Relaxed surfaces of Na2Si6O13 (Aea2)

Miller indices refer to the conventional cell with roughly a = 6.7 Å, b = 35.9 Å, c = 5.0 Å. A slab's termination, or an adsorbate's site, needn't be the most stable one. Unless it was free, the lattice is the bulk crystal's, which may come from another functional.

A (151) slab (12 Na, 78 O and 36 Si atoms), relaxed in r2SCAN with the first 47 atoms held:
126
Lattice="8.3278 0 0 -0.9389 20.5327 0 0 0 25.0799" pbc="T T F"
Na 0.485 19.776 10.701
O 3.759 2.475 10.894
O 2.005 11.294 10.942
Si 2.627 3.603 11.062
O 6.264 6.596 11.057
Si 2.626 9.819 11.104
O 4.239 9.884 11.163
O 6.544 11.159 11.185
Na 5.752 19.379 11.417
Si 1.419 12.668 11.535
O 5.18 15.97 11.484
Na 3.171 17.215 11.559
O 2.494 20.498 11.718
O 1.34 2.947 11.787
Si 8.065 3.145 11.888
O 3.213 4.834 11.914
O 6.144 13.613 12.033
O 7.752 4.698 12.158
Na 0.11 16.818 12.274
Si 6.751 5.925 12.443
Si 6.856 12.21 12.361
O 2.551 13.408 12.403
O 2.1 9.155 12.477
O 0.132 12.4 12.475
O -0.667 19.047 12.647
Si 5.704 15.021 12.717
O 7.526 2.219 13.099
O 4.12 18.823 13.051
O 5.447 5.392 13.228
O 2.019 15.95 13.207
Si 3.018 19.955 13.176
Si 3.834 5.476 13.252
O 3.376 7.013 13.321
O 7.54 7.013 13.321
Si 2.76 14.582 13.508
O 6.806 15.726 13.611
O 4.385 14.758 13.668
Si 2.587 8.335 13.78
O 6.318 11.673 13.787
O 1.699 19.286 13.902
O 4.397 0.747 14.008
Si 0.074 19.516 13.967
Na 5.857 17.842 14.186
O 0.804 0.542 14.379
O 7.377 9.361 14.426
Si 7.999 1.67 14.546
O 3.309 4.663 14.542
O 6.535 4.829 6.415
O 5.336 12.636 6.765
Si 5.829 5.515 7.551
O 0.559 8.71 7.668
Na 1.081 0.396 8.083
O 7.111 1.321 8.126
O 4.334 5.033 8.068
O 2.678 14.208 8.092
Si 5.115 12.182 8.185
O -0.005 18.471 8.255
Na 6.173 19.263 8.344
O 2.34 6.785 8.436
O 6.236 6.72 8.489
Si 2.957 5.41 8.72
O 0.623 15.789 8.715
O 5.251 10.742 8.85
O 5.159 15.628 8.82
Si 1.243 8.048 8.874
Na 2.701 18.74 8.873
Si 3.971 14.571 9.059
O 3.031 0.43 9.219
Si 1.63 14.7 9.292
Si 0.212 17.293 9.302
O 4.664 13.138 9.409
O 2.266 4.302 9.598
Si 6.985 1.304 9.707
O 0.193 7.19 9.84
Si 6.927 7.385 9.814
O 4.738 18.038 9.824
O 2.213 8.892 9.864
O 6.464 8.884 10.008
Si 5.547 16.684 10.03
O 7.137 16.937 10.125
O 8.004 0.168 10.155
O 0.939 13.567 10.239
O 2.944 15.218 10.192
O 5.526 0.756 10.287
Si 5.594 10.182 10.333
Si 3.919 0.897 10.428
O 1.3 17.679 10.413
O 7.313 2.725 10.526
O 1.247 7.864 14.643
Si 7.954 7.866 14.605
O 3.479 9.32 14.67
Na 2.75 17.477 14.775
O 2.125 13.98 14.915
Si 6.673 10.686 15.012
Na 0.069 15.69 15.123
O -0.526 18.603 15.189
O 0.551 2.857 15.342
Si 5.07 1.117 15.431
O 6.672 1.39 15.372
O 7.199 7.028 15.826
O 3.311 11.798 15.785
O 4.357 2.495 15.946
Si 3.961 4.069 15.916
O -0.482 11.386 15.936
Si 3.797 10.235 16.022
O 5.444 10.365 15.955
Na 5.356 15.152 16.132
O 4.548 17.726 16.111
Si 0.972 4 16.32
O 5.283 4.952 16.334
Si 2.745 13.231 16.264
O 7.293 14.054 16.312
Si -0.12 12.836 16.433
O 4.17 20.376 16.49
Si 5.075 19.053 16.71
O 2.489 4.151 16.79
Si 6.656 5.858 16.826
Si -0.197 18.535 16.85
O 8.1 4.861 16.857
O 1.303 12.945 17.113
O 3.55 14.289 17.098
O 0.103 16.988 17.11
O 3.234 9.575 17.323
O 0.852 19.605 17.299
O 6.508 19.118 17.352
Na 1.696 15.571 17.922

A (142) slab (20 Na, 130 O and 60 Si atoms), relaxed in r2SCAN with the first 77 atoms held:
210
Lattice="14.2677 0 0 -5.4087 18.547 0 0 0 26.1455" pbc="T T F"
O 10.817 10.109 11.01
O 1.637 16.175 11.026
Si 10.803 4.375 11.058
O 7.681 14.343 11.114
Si 12.259 1.572 11.227
O 2.886 10.183 11.296
O 2.296 13.555 11.333
O 0.932 5.717 11.408
Si 0.487 7.261 11.432
Na 9.76 13.266 11.439
O -0.249 14.418 11.4
O 11.201 0.413 11.581
Si 1.989 4.531 11.661
Si 4.462 10.059 11.742
Si 1.326 14.743 11.73
O -2.553 17.224 11.703
O 4.773 8.466 11.822
O 6.302 16.404 11.913
O 1.165 3.2 12.017
Si 5.972 7.415 12.024
O 3.806 17.296 11.981
O 6.885 1.737 12.202
O 8.703 11.264 12.205
Si 6.748 14.902 12.345
O 5.368 5.968 12.377
Si 9.884 10.218 12.357
Na 1.339 11.621 12.358
Si 5.348 17.621 12.352
O 1.37 0.664 12.549
O 13.247 1.809 12.479
O 10.883 4.861 12.594
O 9.438 8.695 12.709
O 5.567 13.914 12.719
Si 0.534 1.999 12.875
O 2.978 4.933 12.871
O 0.583 7.877 12.923
Si -3.435 17.774 12.943
Na 6.624 11.793 13.022
Na -1.797 13.677 13.027
O 5.163 3.492 13.143
O -0.839 11.488 13.069
O 6.942 7.949 13.201
Si 4.532 4.958 13.31
O 4.545 10.692 13.261
O -4.634 16.758 13.278
O 1.41 14.927 13.365
Si 5.987 2.155 13.478
O 10.883 10.766 13.547
O -3.975 14.138 13.584
O 8.928 6.3 13.66
Si 8.483 7.845 13.683
Na 3.489 13.849 13.691
O 7.747 15.001 13.651
O 4.93 0.996 13.832
Si 9.986 5.115 13.913
Si -1.81 10.642 13.993
Si 9.323 15.326 13.981
O 5.444 17.807 13.954
O -1.498 9.049 14.074
O 0.031 16.988 14.164
O -2.465 17.879 14.233
O 9.162 3.783 14.268
Si -0.299 7.998 14.275
O 0.613 2.32 14.454
O 2.432 11.847 14.456
O -0.903 6.551 14.628
Si 3.612 10.802 14.608
Na 9.335 12.204 14.61
Si 0.477 15.485 14.596
Si -0.924 18.204 14.603
O 6.976 2.392 14.731
O 9.366 1.247 14.801
O 4.612 5.444 14.846
O 3.166 9.279 14.96
O -0.704 14.497 14.971
Si 8.53 2.582 15.126
O 10.974 5.516 15.122
O 12.362 1.724 7.168
O 5.058 15.678 7.61
O 5.166 0.683 7.653
O 3.865 13.129 7.99
O 8.514 18.174 8.009
O 9.313 3.624 8.055
Na -0.395 9.017 8.084
Si 4.984 14.153 8.14
O 3.138 5.447 8.235
O 6.845 10.063 8.178
Si 12.685 0.777 8.303
O 7.926 7.54 8.298
Si 8.04 9.119 8.361
O 5.439 6.756 8.486
O -1.047 6.97 8.457
Na 4.665 10.739 8.459
Na -2.894 12.533 8.497
Si 4.913 17.013 8.516
O 5.951 18.125 8.471
O 3.56 2.626 8.552
O 1.083 3.693 8.656
Si 3.888 6.715 8.727
O 9.419 9.718 8.824
O -2.209 10.269 8.775
O 2.02 10.335 8.798
Na 1.526 12.67 8.802
Si 8.949 16.947 8.844
Si 4.311 1.191 8.866
Si 2.597 3.881 8.907
O -0.545 13.447 8.91
O 7.953 15.717 8.85
O 6.235 13.807 9.032
O 7.306 5.082 9.135
O 8.832 13.101 9.112
Si 6.92 6.586 9.177
Si 8.428 3.868 9.321
O 3.41 8.12 9.274
O 3.23 0.019 9.386
O 3.686 16.798 9.444
Si 10.949 9.431 9.521
Si 7.812 14.196 9.505
O -1.535 15.906 9.643
O -3.995 16.728 9.6
Si -1.944 6.793 9.731
O 11.025 7.841 9.662
O 7.49 2.628 9.773
O 13.014 1.053 9.882
Si 2.34 9.314 9.939
O 11.657 5.367 10.13
Na 7.613 11.302 10.141
Si -1.232 14.306 10.057
Si -2.424 17.155 10.09
O 7.538 0.108 10.32
O 5.187 1.418 10.252
O 3.023 4.334 10.449
O 1.204 8.31 10.439
Si 6.746 1.507 10.601
O 6.822 7.282 10.642
O -2.54 13.547 10.594
O 9.242 4.345 10.665
O 5.383 10.908 10.762
Na -1.511 11.454 10.785
Si 2.746 17.282 10.775
O 11.428 2.896 10.938
O -1.084 7.289 11.063
Na 4.375 12.951 11.06
O 7.202 11.949 15.083
O 8.407 8.416 15.198
Si 4.56 18.344 15.236
Na 6.268 14.182 15.283
O 2.384 6.895 15.415
O 0.598 8.654 15.443
O 12.742 1.646 15.487
Na 0.47 12.555 15.462
O 2.189 4.312 15.56
O -1.821 11.166 15.562
O 4.161 14.817 15.606
O 9.298 15.713 15.574
Si 1.612 2.781 15.697
Si 12.448 5.738 15.707
O 4.682 11.311 15.741
O 3.38 17.361 15.673
Si 3.098 5.58 15.827
O 1.529 15.578 15.829
Si 2.152 8.47 15.953
O 2.978 1.983 16.062
O -0.956 18.427 16.229
O 12.921 4.285 16.262
O 6.285 7.223 16.34
Si 6.24 11.466 16.264
Si 3.114 15.831 16.277
Si 5.562 5.792 16.377
Si 7.341 8.481 16.428
O 5.578 18.464 16.496
Si 13.24 2.729 16.627
O 6.539 4.6 16.572
Si 12.463 0.513 16.677
O 8.281 2.773 16.729
O 6.646 9.863 16.681
Na -2.149 14.424 16.738
O 8.152 17.895 16.736
Si -2.84 11.303 16.833
O 10.485 12.545 16.789
O 0.581 2.752 16.924
O 10.451 9.89 16.876
Si 9.227 16.639 16.942
Si 4.165 1.372 17.005
O 12.292 6.709 17.021
O -3.569 17.447 17.035
O 5.477 2.254 17.094
O 4.106 5.703 17.112
Si 6.858 3.2 17.476
O 2.345 8.652 17.477
O 6.322 12.5 17.475
Si -2.082 17.581 17.611
O 8.437 8.214 17.684
Si 9.941 8.684 17.712
O -0.227 13.07 17.713
O 12.604 1.761 17.813
Na 8.524 13.503 17.775
Na 4.496 13.798 17.796
O 3.087 15.608 17.857
Na 0.738 15.253 18.048
O -1.307 16.303 17.986
O 8.914 15.674 18.127
O -1.918 11.072 18.175
O 3.548 0.55 18.272
Si -0.491 11.774 18.535
Si -1.871 7.115 18.593
O 10.908 7.948 18.712
O 6.935 3.446 18.999
Na 1.9 9.523 19.331
O 0.391 11.044 19.558

A (120) slab (16 Na, 104 O and 48 Si atoms), relaxed in r2SCAN with the first 62 atoms held:
168
Lattice="9.9224 0 0 -2.4806 19.1596 0 0 0 27.3557" pbc="T T F"
O 2.282 10.536 11.548
O 7.243 10.536 11.548
Na -0.164 13.635 11.506
Na 4.797 13.635 11.506
O -0.076 2.326 11.667
O 4.885 2.326 11.667
O -0.929 16.89 11.798
O 4.032 16.89 11.798
O -0.702 6.768 11.985
O 4.259 6.768 11.985
O 2.282 18.883 12.007
O 7.243 18.883 12.007
Si 2.476 17.278 12.175
Si 7.437 17.278 12.175
Si 2.723 6.858 12.469
Si 7.684 6.858 12.469
Si 0.154 1.125 12.711
Si 5.115 1.125 12.711
O 2.405 8.345 12.993
O 7.366 8.345 12.993
Si 2.634 9.936 12.997
Si 7.596 9.936 12.997
O 1.686 1.08 13.225
O 6.647 1.08 13.225
O -0.795 10.307 13.356
O 4.166 10.307 13.356
Na 2.316 14.324 13.353
Na 7.277 14.324 13.353
O 2.173 16.694 13.616
O 7.134 16.694 13.616
O 2.446 5.838 13.678
O 7.408 5.838 13.678
O -0.308 14.141 13.74
O 4.653 14.141 13.74
O 4.166 1.368 13.999
O 9.127 1.368 13.999
Na -0.164 16.511 14.003
Na 4.797 16.511 14.003
O 1.686 10.595 14.131
O 6.647 10.595 14.131
Si 2.634 1.739 14.358
Si 7.596 1.739 14.358
O 2.405 3.33 14.363
O 7.366 3.33 14.363
Si 0.154 10.55 14.645
Si 5.115 10.55 14.645
Si 2.723 4.817 14.886
Si 7.684 4.817 14.886
Si -0.005 13.557 15.181
Si 4.956 13.557 15.181
O -0.199 11.951 15.348
O 4.763 11.951 15.348
O 4.259 4.907 15.37
O 9.22 4.907 15.37
O 1.552 13.945 15.558
O 6.513 13.945 15.558
O -0.076 9.349 15.689
O 4.885 9.349 15.689
O 2.282 1.139 15.807
O 7.243 1.139 15.807
Na 2.316 17.199 15.85
Na 7.277 17.199 15.85
O 4.146 17.281 7.151
O 2.386 3.697 7.296
Na 4.561 14.797 7.37
O -0.242 12.027 7.517
Na -0.267 14.109 7.583
O 4.57 12.587 7.788
O 2.556 8.122 7.884
O 7.155 0.809 7.99
O 2.543 1.035 8.034
Si 4.016 18.397 8.204
Si 2.636 2.722 8.43
O 2.401 18.781 8.554
O 4.541 9.869 8.658
O 0.439 9.67 8.793
Si 0.198 11.304 8.821
Si 0.887 19.092 8.758
Si 4.917 11.499 8.863
Si 7.614 1.941 8.971
Si 1.37 8.387 9.036
Si 3.764 8.493 8.985
O 9.103 2.368 9.162
O 4.13 2.555 9.175
O 6.514 11.575 9.281
O 4.803 7.29 9.436
O 1.64 11.916 9.372
O 0.343 7.178 9.473
O -0.367 15.383 9.603
O 0.014 18.061 9.572
Na 2.469 14.625 9.711
Na 7.132 14.748 9.705
O 4.675 15.352 9.691
O 4.718 18.106 9.653
O 1.68 2.781 9.792
O 6.616 2.799 9.804
O -0.838 11.668 10.085
O 2.592 8.557 10.16
Si 0.208 3.113 10.28
Si 5.071 3.175 10.303
O 4.131 11.861 10.296
O -0.161 4.679 10.393
O 4.968 4.762 10.426
Si 7.513 11.782 10.537
Si 0.015 16.652 10.465
Si 4.954 16.707 10.46
Si 5.182 6.367 10.721
Si 2.552 11.897 10.71
Si 0.273 6.22 10.781
O 1.56 16.544 11.007
O 6.519 16.63 10.977
O 6.723 6.534 11.191
O 1.773 6.206 11.344
O 7.302 13.206 11.274
O 2.278 13.273 11.484
O 4.804 17.556 15.888
O 6.752 5.417 16.039
O -0.136 17.646 16.09
O 1.76 5.134 16.17
O -0.934 14.211 16.37
O 4.024 14.232 16.361
Si 0.215 5.313 16.636
Si 5.25 5.42 16.585
Si 5.05 18.945 16.618
Si 0.093 19.064 16.826
O 0.002 6.917 16.927
Si 2.487 14.203 16.877
Si 7.419 14.192 16.891
O 4.931 6.991 16.968
Si 5.297 8.563 17.047
Si 0.083 8.51 17.067
O 6.632 18.988 17.062
O 7.527 3.051 17.24
O 4.146 0.028 17.275
O 1.673 8.847 17.546
O 6.737 9.06 17.493
Na -0.186 16.037 17.589
O 2.337 12.757 17.735
O 7.163 12.805 17.736
O 2.049 15.459 17.719
O 7.213 15.543 17.69
O -0.185 4.38 17.916
O 5.282 4.428 17.878
O 4.184 18.948 17.988
O 1.582 0.138 18.092
O 4.24 9.21 18.203
O -0.765 9.103 18.266
Si 2.752 9.599 18.346
Na 5.491 16.968 18.332
Si 6.308 3.229 18.365
Si 8.709 3.178 18.393
Si -0.013 0.201 18.484
Si 5.187 0.287 18.559
O 9.507 1.808 18.738
O 5.401 1.936 18.685
Si 7.626 9.182 18.921
Si 7.726 12.389 19.176
O 2.425 10.793 19.343
Si 2.444 12.431 19.281
O 7.643 10.839 19.361
O 7.505 3.552 19.499
O 7.071 18.213 19.515
Na 2.305 16.403 19.845
O 2.311 18.56 19.779
O 7.169 8.259 20.041
Na 7.669 16.036 20.01
O -1.696 13.522 20.087
O 2.597 13.393 20.439

A (151) slab (12 Na, 78 O and 36 Si atoms), relaxed in r2SCAN with the first 71 atoms held:
126
Lattice="8.3278 0 0 -0.9389 20.5327 0 0 0 29.8971" pbc="T T F"
Si 2.587 8.335 12.027
O 1.699 19.286 12.149
Si 0.074 19.516 12.214
O 4.397 0.747 12.256
Na 5.857 17.842 12.433
O 0.804 0.542 12.626
O 7.377 9.361 12.673
Si 7.999 1.67 12.793
O 3.309 4.663 12.789
Si -0.33 7.886 12.836
O 1.283 7.951 12.895
O 3.588 9.226 12.917
Na 2.797 17.446 13.148
O 2.225 14.037 13.215
Si 6.791 10.735 13.266
Na 0.216 15.282 13.29
O -0.461 18.565 13.449
O 6.712 1.013 13.519
Si 5.109 1.212 13.619
O 0.258 2.9 13.646
O 3.188 11.68 13.765
O 4.797 2.765 13.889
Na 5.483 14.885 14.006
Si 3.901 10.277 14.092
O -0.405 11.474 14.135
Si 3.796 3.992 14.174
O 7.472 7.222 14.208
O 5.504 10.467 14.207
Si 2.749 13.088 14.448
O 4.705 17.113 14.379
O 4.571 0.286 14.83
O 1.164 16.889 14.783
O 7.391 14.017 14.939
Si 0.063 18.021 14.907
Si 0.879 3.543 14.983
O 2.491 3.459 14.959
O 0.42 5.08 15.053
O 4.584 5.08 15.053
Si -0.196 12.649 15.239
O 3.85 13.792 15.343
O 1.429 12.825 15.4
Si 7.96 6.401 15.511
O 3.362 9.739 15.518
O 7.071 17.353 15.634
Si 5.446 17.582 15.698
O 0.502 19.346 15.74
Na 2.902 15.909 15.917
O 5.237 19.141 16.11
O 4.422 7.427 16.158
O 0.353 2.73 16.273
Si 5.043 5.953 16.32
Si 4.105 20.269 16.277
O 6.655 6.017 16.379
O 0.633 7.292 16.401
Na -0.159 15.512 16.632
O 7.597 12.104 16.699
Si 3.835 8.802 16.75
Na 5.588 13.349 16.775
O 4.911 16.632 16.933
O 2.818 19.613 17.003
O 5.63 0.967 17.13
Si 1.215 19.811 17.104
O 0.233 9.747 17.249
O 1.841 0.832 17.373
Na 2.527 12.952 17.49
Si 0.945 8.343 17.577
O 4.968 9.541 17.619
Si 0.84 2.058 17.659
O 4.517 5.288 17.693
O 2.548 8.534 17.691
Si -0.207 11.154 17.933
O 2.384 0.806 7.832
O 5.098 1 7.971
Si 6.615 1.153 8.367
O 6.548 20.434 8.38
Si 3.622 0.937 8.732
O 7.07 2.61 8.8
Na 0.272 19.841 8.967
O 3.749 2.415 9.558
O 1.149 2.98 9.775
Na 5.68 18.977 9.831
Si 2.628 3.437 9.884
O 2.751 20.352 9.917
Si 7.87 3.222 10.112
O 3.043 4.886 10.25
O 7.669 4.768 10.264
Si 6.678 6.14 10.468
O -0.7 19.046 10.908
O 7.527 2.23 11.321
O 5.45 5.368 11.368
O 3.416 7.048 11.55
O 4.16 18.753 11.45
Si 3.071 19.898 11.475
Si 3.884 5.525 11.558
O 7.558 6.986 11.579
O 0.666 18.731 18.16
O 4.404 12.079 18.319
O 7.85 1.544 18.411
Si 6.232 1.592 18.52
O 1.643 3.188 18.461
O 5.792 3.158 18.503
Si 5.168 10.743 18.711
O 0.94 11.893 18.736
O 6.797 10.932 18.871
Si 4.987 4.448 19.016
O 0.429 7.823 19.011
O 1.496 5.514 19.588
O 5.664 0.797 19.781
Si 2.054 3.987 19.817
O 3.671 4.072 19.846
O 5.977 5.385 19.863
O 4.59 10.185 20.14
Na 2.746 11.654 20.107
Si 0.826 6.812 20.228
O 5.667 7.862 20.667
O 1.422 3.343 21.131
Si 6.266 6.399 21.096
Na -0.346 11.047 21.056
O 7.888 6.554 21.155
O 1.958 7.56 21.161
Si 5.276 9.273 21.376
O 1.664 10.266 21.468
Si 2.458 8.968 21.661
O 6.415 10.04 22.102
O 3.909 8.961 22.28
O 5.62 5.944 22.48

A (100) slab (8 Na, 52 O and 24 Si atoms), relaxed in r2SCAN with the first 36 atoms held:
84
Lattice="4.9612 0 0 -2.4806 17.9542 0 0 0 27.3749" pbc="T T F"
Si 2.723 1.378 11.239
Si 0.154 13.876 11.222
Si 2.476 6.709 11.256
Na 2.316 9.889 11.329
O -0.308 10.195 11.628
O 2.282 5.146 11.66
O -0.076 15.366 11.782
O 2.446 0 12.015
O 2.405 2.589 12.249
O 2.173 7.759 12.403
O -0.199 12.808 12.371
Na -0.164 8.066 12.702
Si 2.634 4.078 12.808
Si -0.005 11.246 12.774
Si 0.243 16.576 12.791
O 4.166 4.3 13.274
O 1.552 11.014 13.263
O 1.779 16.491 13.276
O 1.686 4.3 14.101
O -0.929 11.014 14.112
O -0.702 16.491 14.099
Si 0.154 4.078 14.567
Si 2.476 11.246 14.6
Si -2.238 16.576 14.583
Na 2.316 8.066 14.673
O -0.308 7.759 14.972
O 2.282 12.808 15.004
O -0.076 2.589 15.126
O 4.927 0 15.36
O 2.405 15.366 15.593
O -0.199 5.146 15.715
O 2.173 10.195 15.747
Na -0.164 9.889 16.046
Si 0.243 1.378 16.136
Si -0.005 6.709 16.119
Si 2.634 13.876 16.153
O 1.741 4.65 7.393
O -0.869 10.934 7.363
Na 2.388 6.932 7.539
O -0.446 16.566 7.459
O -0.395 7.323 8.196
Si 2.827 11.223 8.18
Si -1.758 16.575 8.212
O 0.115 2.547 8.316
Si 0.639 4.055 8.262
O 2.301 12.753 8.322
O 2.432 17.897 8.702
O 2.406 15.342 8.828
Na 0.002 9.523 8.902
O 2.118 10.186 9.103
Si 0.253 1.35 9.414
O -0.146 4.9 9.356
Si 2.632 13.855 9.441
Si -0.007 6.559 9.502
O 1.767 1.447 9.944
O 1.554 6.889 9.909
O -0.804 13.681 9.933
O 4.235 1.519 10.684
O 1.682 13.695 10.737
O -0.914 6.901 10.816
O 1.567 6.901 16.559
O -0.798 13.695 16.638
O 1.754 1.519 16.691
O 4.248 1.447 17.431
O 1.676 13.681 17.441
O -0.927 6.889 17.466
Si 2.473 6.559 17.873
Si 0.151 13.855 17.934
Si 2.733 1.35 17.961
O 2.334 4.9 18.019
O -0.363 10.186 18.272
Na 2.482 9.523 18.473
O -0.074 15.342 18.547
O -0.048 17.897 18.673
O 2.596 2.547 19.059
Si 3.12 4.055 19.113
O -0.18 12.753 19.053
O 2.085 7.323 19.179
Si 0.347 11.223 19.195
Si 0.723 16.575 19.163
Na -0.093 6.932 19.836
O 2.034 16.566 19.916
O 4.222 4.65 19.982
O 1.612 10.934 20.012

A (320) slab (20 Na, 130 O and 60 Si atoms), relaxed in r2SCAN with the first 109 atoms held:
210
Lattice="4.9612 0 0 -2.4806 54.2763 0 0 0 29.003" pbc="T T F"
Si 0.154 15.733 11.785
Na 2.316 27.967 11.757
O -0.308 45.76 11.835
Si 0.154 42.057 11.886
O 1.779 3.256 12.034
O -0.076 22.476 11.983
O -0.929 30.961 11.95
O -0.034 19.878 12.07
O 1.779 36.5 12.105
O 4.032 8.795 12.189
O -0.076 17.28 12.157
O 2.173 48.273 12.304
Si -2.327 51.976 12.253
Na 2.316 11.789 12.382
Si 0.154 24.023 12.354
O -0.308 12.13 12.641
Si 0.243 36.645 12.576
O -0.076 40.648 12.625
Na -0.164 48.005 12.639
Si 2.476 8.625 12.702
O -0.795 51.813 12.743
O 1.686 24.301 12.789
O 1.552 31.066 12.793
O 4.259 3.357 12.851
O -0.199 43.258 12.895
Si 0.243 18.606 13.01
O -0.199 14.815 13.057
Si -0.005 44.859 13.103
Si -0.005 31.356 13.249
O -0.034 38.108 13.176
Si 2.723 3.332 13.342
O 2.282 7.124 13.296
O 1.779 18.581 13.501
O -0.199 32.957 13.458
Si -0.005 13.314 13.65
O -0.795 24.403 13.609
O 1.552 45.149 13.559
O 1.686 51.914 13.563
O 2.173 9.808 13.711
Na -0.164 28.21 13.713
O -0.076 35.567 13.727
Si 0.243 39.571 13.777
Na -0.164 10.149 13.97
O 2.173 27.942 14.048
Si 0.154 52.192 13.998
Si 2.634 24.239 14.099
O 2.405 4.658 14.195
O 1.552 13.144 14.163
O 1.779 39.715 14.247
O 2.446 2.061 14.282
O -0.702 18.683 14.318
O -0.929 45.254 14.402
O -0.076 53.739 14.369
O -0.308 30.455 14.517
Si 0.154 34.158 14.466
Si 2.634 6.205 14.567
Na 2.316 48.248 14.595
Si 2.723 18.827 14.788
O 2.405 22.83 14.838
Na 2.316 30.188 14.851
Si 2.476 45.084 14.915
O -0.308 48.589 14.854
O 4.166 6.483 15.002
O 4.032 13.249 15.006
O 1.686 33.995 14.955
O 2.282 25.441 15.107
O -0.702 39.816 15.063
Si 2.723 0.789 15.222
Si 2.476 27.041 15.315
O -0.199 51.274 15.269
O 2.446 20.29 15.389
Si 2.476 13.539 15.462
O 2.282 43.583 15.508
Si 2.723 39.791 15.555
O 4.259 0.764 15.714
O 2.282 15.14 15.67
O 1.686 6.585 15.822
O -0.929 27.332 15.771
O -0.795 34.097 15.776
Na 2.316 10.392 15.926
O 2.405 17.75 15.939
O 2.173 46.267 15.923
Si -0.005 49.773 15.862
Si 2.723 21.753 15.989
Si 2.634 34.375 16.21
Na -0.164 46.608 16.182
Si 0.154 6.422 16.312
O -0.308 10.125 16.26
O 2.405 41.117 16.408
O 1.552 49.603 16.376
O 1.779 0.865 16.53
O -0.702 21.898 16.46
O 2.446 38.52 16.495
O 1.552 27.436 16.614
O 2.405 35.922 16.582
O 2.173 12.638 16.729
Si 2.634 16.341 16.678
Na -0.164 30.431 16.807
Si 2.634 42.664 16.779
Si 0.243 1.01 17.001
O -0.076 5.013 17.05
Na -0.164 12.371 17.064
Si -0.005 27.266 17.127
O 2.173 30.772 17.066
O 4.166 16.178 17.168
O -0.795 42.942 17.214
O -0.929 49.708 17.219
O -0.199 7.623 17.32
O 1.779 21.999 17.276
O 2.343 28.442 8.054
Na 2.309 30.675 8.056
O 2.602 32.9 8.406
O -0.496 38.943 8.49
Si 2.538 27.043 8.686
O -0.233 46.678 8.842
O 1.849 5.713 9.051
O -0.927 26.556 9.097
Na -0.03 44.286 9.079
O 2.252 43.407 9.217
Si -1.765 39.233 9.27
O 2.44 40.602 9.507
Si 0.042 47.96 9.61
Si 2.49 33.708 9.701
O -0.32 9.826 9.825
O 2.421 35.277 9.847
O 1.469 48.66 9.77
Si 0.592 5.773 9.894
O 1.574 26.566 9.928
O 1.984 0.066 9.958
Na -0.143 11.876 10.09
O 2.474 37.991 10.058
Si 2.605 42.171 10.109
Na -0.11 29.57 10.227
O 2.108 30.278 10.325
O -0.197 7.079 10.359
Si 0.002 26.434 10.44
O 0.651 15.126 10.485
O -0.992 48.842 10.451
O -0.063 4.446 10.561
O -0.762 42.188 10.557
Si 0.694 0.299 10.717
Si -0.002 8.664 10.816
O 2.036 21.165 10.752
Si 2.736 36.603 10.818
O -0.026 1.723 10.92
Si 2.434 49.153 11.026
O -0.182 24.949 11.079
O 2.405 32.906 11.088
O 2.315 50.764 11.214
O -0.697 36.377 11.275
O 1.533 8.76 11.398
Na 2.373 45.812 11.448
Si 0.241 3.204 11.546
Si 0.72 21.175 11.498
O -0.282 27.629 11.457
Si 2.488 31.29 11.477
O 1.715 42.127 11.48
O 2.403 53.43 11.543
O 2.213 33.452 17.444
Si 2.728 37.26 17.441
Si -0.063 9.217 17.534
O 0 2.491 17.619
O -0.206 25.679 17.607
Si 2.48 49.769 17.739
Si 0.246 21.891 17.776
Si 0.724 3.888 17.877
O -0.692 37.228 17.897
O 1.689 16.225 17.981
O 1.694 42.989 18.029
O 2.398 54.069 18.017
O 1.466 9.545 18.116
Si 2.472 31.982 18.088
O -0.322 28.352 18.225
O 2.27 51.388 18.163
Na 2.345 28.972 18.345
Si 0.127 16.287 18.525
O -0.904 31.891 18.471
Si 0.155 43.169 18.536
O 2.001 4.174 18.637
O -0.028 20.52 18.578
O -0.012 23.258 18.634
Si -1.922 52.699 18.636
O 1.777 37.339 18.733
O 3.93 9.727 18.78
Si 0.455 24.789 18.764
O 2.118 48.637 18.769
Si 2.501 10.41 18.974
O -0.059 17.892 18.969
Si 0.238 37.528 19.193
O -0.011 44.602 19.172
Na 1.592 46.4 19.158
Si 0.728 19.242 19.25
O 1.533 31.824 19.388
O -0.11 41.757 19.422
O -0.19 15.136 19.529
O -0.661 52.785 19.477
O -0.044 39.062 19.646
O 2.242 11.72 19.703
Na 2.5 14.226 19.714
O 1.417 25.386 19.779
O 2.077 19.416 19.92
Si -0.025 32.07 19.891
Si 0.657 40.489 20.006
O -0.178 33.681 20.229
O -0.071 36.347 20.27
Na -0.143 28.927 20.679
Si 0.595 34.969 20.798
O 1.981 40.499 20.755
O -0.454 30.967 20.905
O 1.871 34.912 21.613
